Relaxed structures from a DFT study of the reaction Si-CH3 + HCl → Si-Cl + CH4 of one molecule with one Si-CH3 bond in organosilicate glass (SiCOH) with two methyl groups to three Si (modelled as Si27C18O45H54)

They can include metastable forms, forms that only their symmetry keeps from distorting, and reference structures, such as a clean host or a free molecule. Many lattices were held, and may come from another functional. Learned potentials proposed many of the starting structures, and made any amorphous part.

A cell of the film with the gas or its products, at a minimum along the reaction's path (18 C, 1 Cl, 55 H, 45 O and 27 Si atoms), relaxed in r2SCAN+rVV10:
146
Lattice="12.1381 -0.1756 0.0355 -0.1779 12.2876 0.3125 0.0369 0.3095 12.2571" pbc="T T T"
O 11.942 0.695 0.198
O 1.106 7.244 0.202
H 10.79 5.154 0.4
Si 0.313 11.708 0.405
C 4.347 10.623 0.524
H 9.25 3.252 0.597
H 3.888 9.627 0.569
C 9.75 2.306 0.812
O 1.845 11.865 0.819
H 8.986 1.531 0.935
H 5.365 10.55 0.916
O 4.097 1.045 1.135
O 7.123 4.514 1.075
Si 10.683 9.237 1.179
Si 5.514 1.787 1.289
H 11.999 4.263 1.323
C 11.361 5.149 1.333
O 4.646 6.772 1.262
O 11.669 10.517 1.436
Si 0.209 6.852 1.504
H 8.538 10.371 1.51
Si 3.316 11.815 1.469
O 6.641 0.696 1.729
H 8.377 8.616 1.669
H 10.26 2.417 1.775
O 11.359 7.926 1.843
C 9.021 9.471 1.902
H 10.649 5.049 2.16
O 5.484 2.965 2.41
Si 6.597 4.162 2.597
O 1.193 6.646 2.78
Si 5.012 6.766 2.828
H 9.059 9.563 2.992
O 3.195 11.421 3.041
O 5.85 5.452 3.227
O 5.918 8.068 3.165
O 6.444 10.64 3.203
O 8.641 0.022 3.281
H 8.508 2.795 3.339
H 11.799 0.05 3.405
O 2.228 8.997 3.373
Si 6.863 12.194 3.396
H 12.057 2.329 3.575
H 1.4 3.47 3.641
C 7.976 3.678 3.7
O 3.659 6.785 3.709
H 8.696 4.5 3.793
Si 2.177 7.424 3.785
H 11.161 10.651 3.904
Si 5.931 9.385 4.093
Si 2.999 10.223 4.096
C 0.507 3.156 4.193
O 6.267 0.527 4.363
H 12.053 3.877 4.44
H 10.895 6.227 4.403
C 11.146 11.626 4.397
O 4.437 9.698 4.618
H 7.6 3.448 4.702
H 10.793 7.938 4.831
Si 9.447 12.088 4.887
C 10.909 6.93 5.242
O 1.648 7.31 5.298
H 11.766 11.544 5.295
O 1.878 0.997 5.399
O 9.557 1.195 5.415
O 6.889 9.184 5.374
O 2.179 10.746 5.386
Si 0.984 2.303 5.756
O 8.849 10.876 5.794
Si 5.837 0.348 5.93
H 10.037 6.722 5.872
H 10.084 4.173 6.196
Si 0.326 6.971 6.183
Si 2.5 12.034 6.318
O 4.077 12.31 6.306
H 5.68 2.74 6.403
Si 7.552 10.19 6.488
O 11.828 1.657 6.66
O 1.912 3.247 6.698
O 0.511 5.459 6.747
Si 10.213 1.794 6.784
C 6.152 1.879 6.889
H 3.703 5.669 6.867
O 6.478 11.366 6.856
H 7.223 2.07 6.993
C 9.742 3.556 7.032
H 8.664 3.7 7.145
H 3.227 8.776 7.321
O 0.295 7.999 7.437
H 4.88 8.131 7.441
Si 1.625 4.59 7.566
H 8.764 8.452 7.635
C 3.219 5.465 7.829
H 4.571 9.855 7.772
H 5.723 1.782 7.892
H 10.234 3.931 7.937
C 4.17 8.845 7.866
C 8.034 9.205 7.949
O 9.678 0.871 8.002
Cl 1.883 11.667 8.213
H 3.087 6.418 8.346
H 3.899 4.845 8.426
H 7.165 8.69 8.368
H 8.496 9.814 8.73
H 9.817 6.861 8.884
H 3.993 8.614 8.919
O 0.89 4.196 8.96
Si -0.047 8 9.02
H 11.003 5.642 9.389
O 11.715 9.36 9.417
Si 9.478 0.405 9.537
C 10.705 6.689 9.501
H 7.143 4.198 9.569
H 6.983 11.918 9.579
O 1.295 7.553 9.826
H 7.209 1.269 9.944
C 7.692 0.287 9.965
O 9.981 11.225 10.028
H 2.172 1.689 10.241
H 6.332 7.747 10.177
H 3.416 2.95 10.316
H 8.143 5.379 10.422
O 10.228 1.467 10.502
Si 1.181 3.91 10.532
C 7.678 4.391 10.506
H 10.417 6.857 10.545
H 8.474 3.647 10.595
Si 11.171 10.298 10.592
C 2.463 2.618 10.744
O 11.897 3.335 11.247
O 1.658 5.303 11.225
Si 1.882 6.898 11.177
O 3.461 7.228 11.212
C 6.206 7.939 11.247
O 0.226 11.41 11.155
H 7.389 12.172 11.29
H 5.978 9.001 11.374
O 5.213 5.294 11.618
H 7.164 7.737 11.74
H 4.431 11.225 11.726
Si 10.99 2.104 11.783
H 2.641 2.397 11.799
O 10.606 9.369 11.808
Si 6.495 4.327 11.909
Si 4.872 6.866 11.917
O 5.974 2.787 12.135

A cell of the film after the reaction, with the volatile product taken out (17 C, 1 Cl, 51 H, 45 O and 27 Si atoms), relaxed in r2SCAN+rVV10:
141
Lattice="12.1381 -0.1756 0.0355 -0.1779 12.2876 0.3125 0.0369 0.3095 12.2571" pbc="T T T"
O 12.019 0.769 0.163
H 10.807 5.225 0.323
Si 0.323 11.751 0.395
C 4.348 10.604 0.507
H 9.277 3.275 0.59
H 3.893 9.608 0.572
C 9.808 2.348 0.81
O 1.85 11.851 0.845
H 5.372 10.54 0.886
H 9.069 1.554 0.967
O 4.129 1.028 1.112
O 7.117 4.528 1.092
Si 10.677 9.288 1.154
Si 5.539 1.776 1.297
H 12.004 4.332 1.259
C 11.368 5.22 1.262
O 4.584 6.709 1.281
O 11.611 10.606 1.418
Si 0.234 6.911 1.451
H 8.486 10.326 1.485
Si 3.335 11.804 1.462
H 8.403 8.567 1.649
O 6.67 0.699 1.762
H 10.341 2.491 1.755
O 11.409 8.001 1.806
C 9.008 9.451 1.881
H 10.65 5.123 2.083
O 5.482 2.959 2.412
Si 6.59 4.16 2.61
O 1.206 6.668 2.731
Si 4.983 6.743 2.84
H 9.04 9.549 2.97
O 3.245 11.419 3.039
O 5.884 8.061 3.134
O 6.435 10.63 3.201
O 8.669 -0.035 3.302
H 8.516 2.799 3.317
O 5.838 5.443 3.251
O 2.255 9.005 3.345
Si 6.888 12.173 3.416
H 11.856 -0.077 3.551
H 11.947 2.271 3.644
H 1.323 3.367 3.613
C 7.973 3.666 3.703
O 3.642 6.775 3.741
H 8.682 4.492 3.82
Si 2.166 7.436 3.766
H 11.122 10.546 3.989
Si 5.927 9.366 4.08
Si 3.019 10.223 4.089
C 0.441 3.107 4.21
O 6.325 0.502 4.404
H 12.024 3.855 4.437
H 10.86 6.258 4.359
C 11.135 11.511 4.503
O 4.445 9.686 4.639
H 7.599 3.401 4.697
H 10.736 7.958 4.824
Si 9.441 12.05 4.937
C 10.861 6.942 5.214
O 1.591 7.346 5.262
O 6.905 9.142 5.343
O 9.588 1.187 5.416
O 2.178 10.746 5.365
H 11.708 11.38 5.427
O 1.795 0.967 5.46
Si 0.945 2.305 5.792
H 9.989 6.71 5.835
Si 5.824 0.305 5.948
O 8.787 10.898 5.883
H 10.048 4.194 6.132
Si 0.28 6.983 6.152
O 4.048 12.37 6.236
Si 2.488 12.025 6.313
H 5.824 2.694 6.463
Si 7.495 10.14 6.506
O 11.802 1.715 6.744
O 1.913 3.27 6.673
O 0.483 5.463 6.692
H 3.691 5.694 6.693
Si 10.182 1.834 6.79
O 6.361 11.258 6.871
C 6.18 1.789 6.968
C 9.677 3.595 6.969
H 8.593 3.721 7.027
H 7.247 1.891 7.179
O 0.251 7.99 7.421
Si 1.639 4.64 7.505
C 3.219 5.569 7.674
H 8.769 8.449 7.662
H 5.65 1.71 7.923
H 10.122 4.002 7.885
O 9.605 0.949 8.018
C 7.959 9.126 7.955
H 3.064 6.563 8.106
Cl 1.975 11.585 8.223
H 3.919 5.025 8.321
H 7.109 8.52 8.281
H 8.315 9.727 8.796
O 0.96 4.279 8.932
H 9.828 6.886 8.934
Si -0.031 8.007 9.015
H 11.008 5.66 9.439
O 11.761 9.373 9.417
Si 9.479 0.42 9.539
C 10.723 6.713 9.541
H 7.18 4.214 9.584
H 6.991 11.905 9.613
O 1.337 7.556 9.779
O 10.029 11.255 9.948
C 7.711 0.244 10.017
H 7.21 1.216 10.064
H 2.191 1.731 10.199
H 3.439 2.987 10.316
H 6.439 7.802 10.308
O 10.237 1.466 10.517
Si 1.208 3.956 10.502
C 7.708 4.399 10.527
H 8.177 5.386 10.455
H 8.501 3.65 10.616
H 10.45 6.899 10.586
Si 11.196 10.332 10.565
C 2.477 2.652 10.721
Si 1.92 6.928 11.146
O 0.241 11.444 11.148
O 11.902 3.379 11.173
O 1.678 5.335 11.229
O 3.503 7.241 11.182
H 7.446 12.072 11.321
C 6.26 7.929 11.38
O 5.226 5.283 11.61
H 6.049 8.986 11.566
H 4.415 11.193 11.705
Si 11.025 2.146 11.757
H 2.633 2.414 11.776
O 10.598 9.426 11.783
Si 6.513 4.327 11.92
Si 4.88 6.849 11.939
H 7.188 7.674 11.906
O 6.013 2.78 12.148
O 1.178 7.613 12.412

A cell of the film after the reaction, with the volatile product taken out (17 C, 1 Cl, 51 H, 45 O and 27 Si atoms), relaxed in r2SCAN+rVV10:
141
Lattice="12.1381 -0.1756 0.0355 -0.1779 12.2876 0.3125 0.0369 0.3095 12.2571" pbc="T T T"
O 12.001 0.76 0.16
H 10.799 5.209 0.34
Si 0.316 11.747 0.391
C 4.343 10.613 0.512
H 9.265 3.271 0.58
H 3.888 9.617 0.573
C 9.793 2.342 0.799
O 1.843 11.857 0.839
H 5.366 10.549 0.893
H 9.05 1.55 0.952
O 4.114 1.039 1.114
O 7.12 4.525 1.079
Si 10.672 9.282 1.151
Si 5.526 1.786 1.289
H 12.007 4.321 1.267
C 11.367 5.206 1.274
O 4.603 6.731 1.264
O 11.615 10.593 1.413
Si 0.226 6.902 1.456
H 8.486 10.334 1.482
Si 3.325 11.812 1.464
H 10.322 2.481 1.747
H 8.394 8.576 1.651
O 6.657 0.708 1.752
O 11.394 7.989 1.802
C 9.004 9.457 1.879
H 10.655 5.106 2.1
O 5.476 2.971 2.403
Si 6.59 4.166 2.599
O 1.197 6.671 2.74
Si 4.992 6.757 2.825
H 9.04 9.557 2.968
O 3.228 11.43 3.042
O 5.893 8.073 3.128
O 5.845 5.455 3.235
O 6.441 10.644 3.202
O 8.665 -0.002 3.286
H 8.505 2.795 3.316
O 2.252 9.01 3.338
Si 6.883 12.191 3.408
H 11.833 -0.042 3.481
H 1.281 3.135 3.551
C 7.968 3.668 3.697
O 3.647 6.784 3.719
H 11.789 2.286 3.763
H 8.684 4.489 3.81
Si 2.169 7.441 3.761
H 11.127 10.576 3.954
Si 5.93 9.377 4.075
Si 3.015 10.226 4.086
C 0.425 3.051 4.228
O 6.32 0.521 4.396
H 0.03 4.059 4.395
H 10.865 6.259 4.364
C 11.138 11.547 4.456
O 4.445 9.693 4.627
H 7.591 3.413 4.692
H 10.762 7.968 4.803
Si 9.446 12.07 4.913
C 10.876 6.957 5.208
O 1.608 7.35 5.263
O 6.905 9.151 5.341
O 9.593 1.195 5.413
O 2.178 10.734 5.37
H 11.734 11.436 5.366
O 1.782 0.936 5.527
Si 0.933 2.281 5.826
H 10.002 6.745 5.834
O 8.799 10.901 5.843
Si 5.826 0.315 5.941
H 10.061 4.187 6.148
Si 0.292 6.99 6.148
O 4.053 12.357 6.231
Si 2.498 11.994 6.338
H 5.766 2.7 6.479
Si 7.512 10.155 6.49
O 1.903 3.263 6.686
O 0.487 5.468 6.683
H 3.695 5.684 6.712
O 11.788 1.71 6.785
Si 10.167 1.829 6.803
O 6.385 11.279 6.86
C 6.165 1.801 6.962
C 9.672 3.592 6.979
H 8.588 3.73 7.021
H 7.234 1.933 7.142
O 0.262 7.994 7.42
Si 1.63 4.639 7.507
H 8.811 8.484 7.645
C 3.213 5.561 7.688
H 5.669 1.695 7.933
H 10.107 3.995 7.901
C 7.993 9.15 7.939
O 9.567 0.935 8.014
H 3.057 6.555 8.117
H 3.904 5.015 8.342
H 7.153 8.535 8.271
Cl 2.036 11.513 8.251
H 8.345 9.758 8.777
O 0.939 4.287 8.931
H 9.818 6.888 8.918
Si -0.036 8.005 9.011
H 10.997 5.659 9.417
O 11.753 9.369 9.415
Si 9.465 0.413 9.541
C 10.713 6.711 9.524
H 7.175 4.197 9.573
H 6.977 11.886 9.651
O 1.323 7.549 9.785
O 10.021 11.251 9.948
C 7.704 0.233 10.043
H 7.2 1.203 10.09
H 2.174 1.729 10.166
H 3.426 2.978 10.296
H 6.421 7.793 10.265
H 8.167 5.381 10.433
O 10.233 1.467 10.502
Si 1.197 3.953 10.497
C 7.703 4.393 10.514
H 8.499 3.649 10.609
H 10.44 6.891 10.571
Si 11.189 10.328 10.563
C 2.464 2.642 10.699
Si 1.912 6.92 11.148
O 0.235 11.441 11.143
O 11.896 3.375 11.175
O 1.677 5.326 11.23
O 3.494 7.239 11.178
C 6.248 7.94 11.335
H 7.454 12.068 11.351
H 6.028 8.999 11.498
O 5.227 5.292 11.6
H 4.413 11.206 11.711
Si 11.014 2.141 11.751
H 2.62 2.392 11.751
O 10.59 9.421 11.78
Si 6.509 4.329 11.909
Si 4.881 6.859 11.921
H 7.182 7.705 11.859
O 5.998 2.786 12.138
O 1.172 7.6 12.418

A cell of the film after the gas was taken out (18 C, 54 H, 45 O and 27 Si atoms), relaxed in r2SCAN+rVV10:
144
Lattice="12.1381 -0.1756 0.0355 -0.1779 12.2876 0.3125 0.0369 0.3095 12.2571" pbc="T T T"
H 10.848 5.114 0.264
C 4.461 10.558 0.52
H 9.306 3.12 0.607
H 4.008 9.561 0.585
O 1.955 11.791 0.606
C 9.867 2.201 0.791
O 4.152 1.007 1.02
H 9.149 1.391 0.962
Si 10.69 9.295 0.969
H 5.463 10.51 0.953
O 7.13 4.518 1.073
Si 5.548 1.769 1.248
C 11.361 5.158 1.228
O 4.629 6.754 1.212
O 11.746 10.517 1.23
H 12.018 4.287 1.29
H 8.311 8.872 1.319
H 8.654 10.609 1.333
Si 0.173 6.885 1.409
Si 3.375 11.776 1.367
O 11.278 7.948 1.644
H 10.431 2.339 1.719
C 9.026 9.632 1.655
O 6.674 0.707 1.755
H 10.602 5.076 2.014
O 5.448 2.962 2.35
Si 6.555 4.16 2.578
O 1.089 6.72 2.74
H 9.023 9.624 2.748
Si 4.963 6.764 2.785
O 3.152 11.44 2.941
O 5.858 8.072 3.136
O 5.793 5.448 3.2
O 6.45 10.637 3.191
O 8.668 -0.016 3.299
H 8.482 2.81 3.298
O 2.196 9.034 3.317
Si 6.889 12.185 3.411
H 11.493 11.833 3.51
O 3.587 6.794 3.627
C 7.91 3.652 3.699
Si 2.118 7.464 3.726
H 0.495 1.486 3.911
H 8.601 4.485 3.869
Si 2.955 10.274 4.032
H 2.18 1.996 4.075
Si 5.889 9.391 4.064
H 10.948 10.265 4.083
H 0.881 3.182 4.258
H 10.886 5.959 4.333
O 6.32 0.51 4.396
C 11.072 11.313 4.374
C 1.165 2.144 4.465
O 4.396 9.746 4.569
H 7.51 3.345 4.67
H 10.792 7.686 4.695
Si 9.461 12.005 4.907
C 10.902 6.693 5.144
O 1.602 7.342 5.243
H 11.805 11.334 5.186
O 2.139 10.804 5.313
O 9.761 1.144 5.364
O 6.832 9.171 5.355
H 10.03 6.515 5.783
O 4.193 0.111 5.884
Si 5.79 0.329 5.934
O 8.74 10.92 5.883
H 10.13 4.151 6.021
Si 0.327 6.766 6.077
Si 1.134 1.85 6.285
H 5.704 2.71 6.49
O 0.668 5.219 6.459
Si 7.449 10.165 6.507
Si 2.671 11.598 6.646
O 1.721 0.402 6.718
H 3.799 5.496 6.701
Si 10.177 1.834 6.781
C 9.672 3.6 6.847
H 8.59 3.749 6.805
C 6.145 1.818 6.947
O 6.324 11.287 6.886
O 11.781 1.74 6.96
O 2.034 3.008 6.999
H 7.215 1.974 7.092
O 0.212 7.665 7.418
Si 1.707 4.514 7.508
H 8.704 8.435 7.618
C 3.277 5.464 7.664
H 10.046 4.036 7.781
H 3.679 9.665 7.762
H 5.688 1.693 7.937
C 7.922 9.131 7.939
O 9.443 0.995 7.965
H 3.088 6.494 7.983
C 2.984 10.462 8.05
H 7.064 8.545 8.28
H 3.946 5.002 8.4
H 2.05 10.004 8.387
H 8.314 9.713 8.776
O 0.895 4.43 8.917
H 3.414 11.007 8.897
H 9.762 6.852 8.969
Si -0.067 7.867 8.995
O 11.795 9.286 9.24
Si 9.466 0.358 9.451
H 7.235 4.192 9.566
H 10.869 5.625 9.612
C 10.633 6.694 9.614
H 7 11.758 9.594
O 10.121 11.244 9.707
O 1.297 7.472 9.789
H 2.118 1.743 9.975
H 3.38 2.981 10.118
H 7.215 0.984 10.206
H 6.481 7.695 10.218
C 7.567 12.331 10.336
Si 1.165 3.955 10.448
H 8.194 5.4 10.432
Si 11.25 10.299 10.361
O 10.218 1.386 10.454
C 2.431 2.629 10.539
C 7.748 4.404 10.512
H 8.558 3.676 10.619
H 10.347 6.992 10.629
O 0.313 11.39 10.939
O 11.864 3.332 11.099
O 3.492 7.185 11.14
Si 1.909 6.865 11.15
O 1.664 5.272 11.27
C 6.261 7.898 11.269
H 7.566 11.766 11.276
H 6.03 8.962 11.371
H 2.622 2.331 11.573
O 5.244 5.26 11.585
O 10.616 9.437 11.595
Si 11.041 2.058 11.678
H 4.587 11.12 11.714
H 7.174 7.694 11.842
Si 6.543 4.318 11.893
Si 4.89 6.831 11.876
O 6.059 2.764 12.106
O 12.129 0.997 12.252
O 1.187 7.572 12.416
Si 0.455 11.99 12.45

A cell of the film with the gas or its products, at a minimum along the reaction's path (18 C, 1 Cl, 55 H, 45 O and 27 Si atoms), relaxed in r2SCAN+rVV10:
146
Lattice="12.579 0.0609 0.2249 0.062 11.8359 0.0011 0.2299 -0.0009 12.4264" pbc="T T T"
O 7.964 11.574 0.229
O 3.146 10.704 0.299
O 12.403 11.716 0.342
H 10.326 2.166 0.371
C 11.35 2.554 0.386
Si 2.582 9.184 0.376
O 0.959 9.271 0.414
Si 4.33 11.79 0.379
H 2.874 4.322 0.62
H 6.171 8.239 0.649
H 8.916 5.795 0.673
H 7.287 1.471 0.906
Si 7.009 10.487 1.034
O 3.675 1.292 1.062
Si 2.22 2.014 1.094
H 6.001 6.206 1.135
C 10.785 9.513 1.078
Cl 6.887 2.673 1.18
Si 12.408 10.351 1.2
H 5.248 4.617 1.287
H 10.559 6.085 1.276
H 9.974 10.195 1.345
O 5.573 11.231 1.251
H 11.604 2.775 1.429
C 2.409 3.797 1.459
H 9.776 4.514 1.535
C 9.606 5.595 1.5
H 1.434 4.255 1.657
C 5.317 5.606 1.744
H 4.329 6.064 1.692
H 10.726 8.628 1.716
C 3.16 8.409 1.94
H 4.246 8.324 2.019
H 2.719 7.419 2.094
O 1.274 1.311 2.206
H 3.04 3.929 2.342
O 7.65 10.205 2.502
O 0.213 10.745 2.509
H 9.034 1.217 2.655
H 2.822 9.045 2.767
O 8.468 7.73 2.979
Si 8.896 6.164 3.094
Si 0.457 0.343 3.195
O 7.567 5.282 3.454
Si 5.942 5.481 3.466
C 8.837 1.455 3.705
H 8.149 2.305 3.727
Si 8.19 9.19 3.658
H 10.518 10.021 3.738
O 11.657 1.145 3.818
H 2.68 5.415 3.891
H 8.326 0.593 4.143
O 5.259 4.23 4.245
H 0.927 5.353 4.189
O 9.978 5.969 4.31
O 5.601 6.836 4.323
O 1.349 0.089 4.526
C 9.726 9.801 4.458
Si 10.402 1.846 4.57
O 10.683 3.456 4.612
C 1.91 5.411 4.666
O 7.02 8.997 4.794
H 4.98 1.343 5.107
H 10.093 9.008 5.122
H 9.56 10.692 5.068
O 1.862 2.573 5.214
H 1.974 6.37 5.192
Si 10.234 4.801 5.403
H 6.647 1.79 5.499
Si 6.37 7.677 5.476
Si 1.579 1.084 5.782
C 5.603 1.907 5.807
Si 5.192 3.692 5.793
Si 2.167 4.045 5.87
O 10.351 1.333 6.124
O 7.557 6.778 6.126
O 8.885 4.515 6.259
O 3.707 4.025 6.4
O 11.425 5.243 6.419
H 7.37 11.017 6.364
O 2.807 0.58 6.697
O 0.269 1.057 6.715
O 6.261 4.528 6.694
O 5.335 8.043 6.653
H 5.496 1.461 6.798
Si 7.642 5.345 6.916
H 12.736 7.995 6.933
H 11.715 9.438 6.91
O 1.143 4.225 7.134
H 8.476 0.212 7.211
H 8.765 10.295 7.182
C 8.015 11.09 7.246
O 4.125 10.227 7.285
Si 11.357 1.518 7.378
C 12.143 8.666 7.561
Si 12.137 4.49 7.694
Si 2.992 11.248 7.811
O 11.377 3.053 7.88
Si 4.903 8.954 7.908
O 1.595 10.469 7.933
H 11.316 8.088 7.983
O 10.85 0.515 8.54
Si 0.568 9.43 8.637
C 7.902 5.63 8.714
O 6.189 9.492 8.735
H 4.189 2.961 8.752
Si 7.015 10.905 8.762
O 5.929 0.337 8.88
H 8.726 6.331 8.882
O 3.959 8.121 8.906
H 8.129 4.696 9.24
H 2.5 5.435 9.224
H 7.002 6.064 9.162
O 3.348 0.021 9.251
C 11.959 5.411 9.27
H 12.486 6.367 9.271
H 8.501 1.905 9.542
H 10.905 5.587 9.505
O 1.399 8.371 9.546
Si 4.673 0.799 9.811
C 4.403 2.612 9.768
O 12.163 10.356 9.829
Si 2.83 7.748 10.02
Si 11.478 11.808 9.965
H 5.262 3.172 10.149
H 12.382 4.797 10.074
O 7.922 10.851 10.114
C 2.743 5.921 10.175
H 3.531 2.854 10.386
O 12.461 1.097 10.503
H 3.715 5.537 10.505
C 8.264 1.811 10.61
H 7.227 2.115 10.757
H 1.993 5.621 10.915
O 10.256 11.647 11.012
Si 8.594 0.066 11.108
H 8.9 2.516 11.155
O 5.026 0.277 11.311
O 3.256 8.389 11.456
H 6.606 9.085 11.531
Si 12.76 1.333 12.091
O 1.715 1.79 12.068
H 11.59 3.495 12.254
H 8.017 8.425 12.379
C 7.05 8.92 12.517
H 10.865 9.202 12.464

A cell of the film with the gas or its products, at a minimum along the reaction's path (18 C, 1 Cl, 55 H, 45 O and 27 Si atoms), relaxed in r2SCAN+rVV10:
146
Lattice="12.579 0.0609 0.2249 0.062 11.8359 0.0011 0.2299 -0.0009 12.4264" pbc="T T T"
O 1.129 10.035 0.034
C 6.769 8.948 0.233
H 7.595 8.232 0.289
Si 2.434 9.104 0.32
O 8.257 11.411 0.325
O 11.946 0.261 0.531
H 3.464 3.881 0.458
Si 4.369 11.492 0.566
H 8.831 5.792 0.664
H 5.879 8.493 0.675
O 3.672 10.058 0.77
C 11.042 9.436 1.014
Si 2.261 1.868 1.143
H 5.615 5.086 1.125
Si 7.176 10.498 1.129
Si 12.424 10.638 1.102
H 11.7 3.181 1.156
H 10.504 6.042 1.194
O 3.491 0.825 1.309
C 2.844 3.591 1.31
O 5.833 11.441 1.281
Cl 6.435 2.633 1.386
H 2.002 4.287 1.384
H 1.428 7.098 1.354
H 10.117 9.889 1.377
H 6.229 1.346 1.468
H 9.693 4.498 1.505
C 9.549 5.582 1.465
H 5.668 6.809 1.512
H 11.254 8.545 1.614
C 2.08 7.916 1.681
C 5.292 5.839 1.846
H 4.202 5.872 1.823
H 2.999 7.482 2.08
H 3.454 3.68 2.215
O 1.151 1.544 2.279
O 0.314 10.847 2.428
H 1.584 8.437 2.508
H 8.965 1.525 2.632
O 7.742 10.226 2.624
O 8.525 7.747 2.995
Si 8.91 6.171 3.082
Si 0.436 0.425 3.199
O 7.574 5.312 3.464
Si 5.955 5.531 3.527
C 8.795 1.566 3.713
Si 8.292 9.181 3.741
H 2.663 5.239 3.751
H 10.622 9.997 3.781
O 11.58 1.071 3.854
H 8.079 2.373 3.9
H 8.334 0.619 4.004
H 0.949 5.374 4.193
O 5.283 4.25 4.266
O 10.011 5.961 4.273
O 1.361 0.147 4.5
O 5.655 6.847 4.452
C 9.847 9.767 4.517
Si 10.376 1.873 4.579
O 10.753 3.465 4.585
C 1.971 5.385 4.585
O 7.143 8.983 4.892
H 2.165 6.377 5.007
H 9.689 10.653 5.139
H 4.931 1.344 5.185
O 1.9 2.604 5.241
H 10.225 8.966 5.163
Si 10.28 4.804 5.372
H 6.62 1.759 5.52
Si 6.47 7.678 5.576
Si 1.597 1.111 5.775
C 5.587 1.914 5.848
Si 5.217 3.708 5.813
Si 2.21 4.086 5.863
O 10.325 1.399 6.144
O 8.938 4.483 6.228
O 7.648 6.76 6.214
O 3.741 4.074 6.421
O 11.459 5.282 6.382
H 7.296 11.124 6.487
O 2.823 0.58 6.674
O 0.275 1.076 6.692
O 6.316 4.513 6.706
O 5.45 8.068 6.75
H 12.646 8.003 6.78
H 11.71 9.503 6.78
H 5.492 1.5 6.856
Si 7.715 5.296 6.942
O 1.182 4.31 7.116
H 8.344 0.383 7.332
O 4.246 10.289 7.293
H 8.746 10.486 7.281
Si 11.374 1.572 7.364
C 12.098 8.702 7.42
C 7.945 11.228 7.363
Si 12.173 4.552 7.668
H 11.242 8.168 7.844
O 1.668 10.362 7.769
Si 3.02 11.228 7.762
O 11.433 3.107 7.864
Si 4.962 8.999 7.96
O 10.881 0.581 8.536
Si 0.579 9.399 8.487
C 7.993 5.506 8.747
H 8.805 6.215 8.936
O 3.942 8.173 8.882
O 6.207 9.521 8.856
Si 6.989 10.96 8.901
H 4.361 2.945 9.047
O 5.854 0.34 9.099
H 2.551 5.397 9.11
H 8.239 4.558 9.235
C 11.973 5.485 9.23
H 7.089 5.908 9.216
H 12.454 6.464 9.208
O 3.309 11.825 9.237
O 1.346 8.279 9.383
H 10.917 5.609 9.483
O 12.247 10.375 9.697
H 8.659 2.051 9.869
Si 2.78 7.72 9.92
Si 11.552 11.809 9.912
Si 4.524 0.693 9.972
H 12.439 4.904 10.033
C 4.308 2.514 10.053
C 2.773 5.889 10.062
O 7.93 10.894 10.222
H 3.76 5.547 10.393
O 12.549 1.058 10.496
H 3.331 2.766 10.473
H 5.083 2.988 10.666
H 2.041 5.551 10.803
C 8.321 1.797 10.882
H 7.248 1.995 10.941
O 10.346 11.585 10.948
Si 8.776 11.865 11.214
O 3.097 8.373 11.369
O 4.778 11.835 11.43
H 8.813 2.468 11.59
H 6.782 9.144 11.605
H 12.302 3.904 12.01
Si 12.761 1.481 12.056
O 1.78 1.607 12.115
H 10.813 2.978 12.224
H 11.112 9.131 12.4
C 11.869 3.026 12.499
